Relaxed crystal structures

Hf2TiO6 (P21/c), relaxed in r2SCAN:
{"group": "P2_1/c", "cell": {"a": 5.032, "b": 15.185, "c": 5.299, "beta": 98.73}, "sites": [["Hf", "4e", 0.216, 0.0122, 0.2848], ["Hf", "4e", 0.2069, 0.682, 0.2772], ["Ti", "4e", 0.264, 0.3487, 0.3049], ["O", "4e", 0.0633, 0.238, 0.5639], ["O", "4e", 0.0298, 0.5857, 0.5369], ["O", "4e", 0.0671, 0.9211, 0.545], ["O", "4e", 0.4334, 0.0666, 0.6398], ["O", "4e", 0.4464, 0.395, 0.6376], ["O", "4e", 0.4341, 0.7262, 0.6324]]}

Hf2TiO6 (C2/c), relaxed in r2SCAN:
{"group": "C2/c", "cell": {"a": 11.326, "b": 4.992, "c": 7.645, "beta": 113.12}, "sites": [["Ti", "4e", 0, 0.0463, 0.25], ["Hf", "8f", 0.1696, 0.511, 0.5672], ["O", "8f", 0.0105, 0.2656, 0.4488], ["O", "8f", 0.1383, 0.8132, 0.3622], ["O", "8f", 0.2092, 0.3165, 0.3281]]}

Hf2TiO6 (C2/c), relaxed in HSEsol:
{"group": "C2/c", "cell": {"a": 11.182, "b": 4.955, "c": 7.595, "beta": 112.96}, "sites": [["Ti", "4e", 0, 0.049, 0.25], ["Hf", "8f", 0.1695, 0.5117, 0.5669], ["O", "8f", 0.0099, 0.2647, 0.4493], ["O", "8f", 0.1381, 0.8135, 0.361], ["O", "8f", 0.2075, 0.3153, 0.3283]]}

Hf2TiO6 (Cc), relaxed in r2SCAN:
{"group": "Cc", "cell": {"a": 11.373, "b": 5.016, "c": 7.468, "beta": 112.74}, "sites": [["Ti", "4a", 0.014, 0.0415, 0.258], ["Hf", "4a", 0.1649, 0.4801, 0.6006], ["Hf", "4a", 0.8273, 0.5377, 0.9689], ["O", "4a", 0.0104, 0.2097, 0.4739], ["O", "4a", 0.9861, 0.3131, 0.0726], ["O", "4a", 0.1341, 0.7585, 0.3693], ["O", "4a", 0.8563, 0.8623, 0.1547], ["O", "4a", 0.1953, 0.2687, 0.3405], ["O", "4a", 0.7835, 0.3517, 0.1907]]}

NaHfOBr3 (Cmmm), relaxed in r2SCAN:
{"group": "Cmmm", "cell": {"a": 11.555, "b": 14.393, "c": 3.906}, "sites": [["Hf", "4g", 0.1834, 0, 0], ["O", "4h", 0.1604, 0, 0.5], ["Br", "4i", 0, 0.1309, 0], ["Br", "8p", 0.3322, 0.1348, 0], ["Na", "4j", 0, 0.2909, 0.5]]}

Hf2TiO6 (P21/c), relaxed in r2SCAN:
{"group": "P2_1/c", "cell": {"a": 15.431, "b": 5.16, "c": 5.316, "beta": 103.75}, "sites": [["Ti", "4e", 0.0793, 0.084, 0.2237], ["Hf", "4e", 0.4068, 0.0457, 0.2731], ["Hf", "4e", 0.7437, 0.0509, 0.3402], ["O", "4e", -0.0004, 0.6947, 0.6307], ["O", "4e", 0.3485, 0.7442, 0.4918], ["O", "4e", 0.6853, 0.7405, 0.5595], ["O", "4e", 0.1453, 0.1721, 0.578], ["O", "4e", 0.478, 0.1723, 0.6466], ["O", "4e", 0.8162, 0.1575, 0.7197]]}
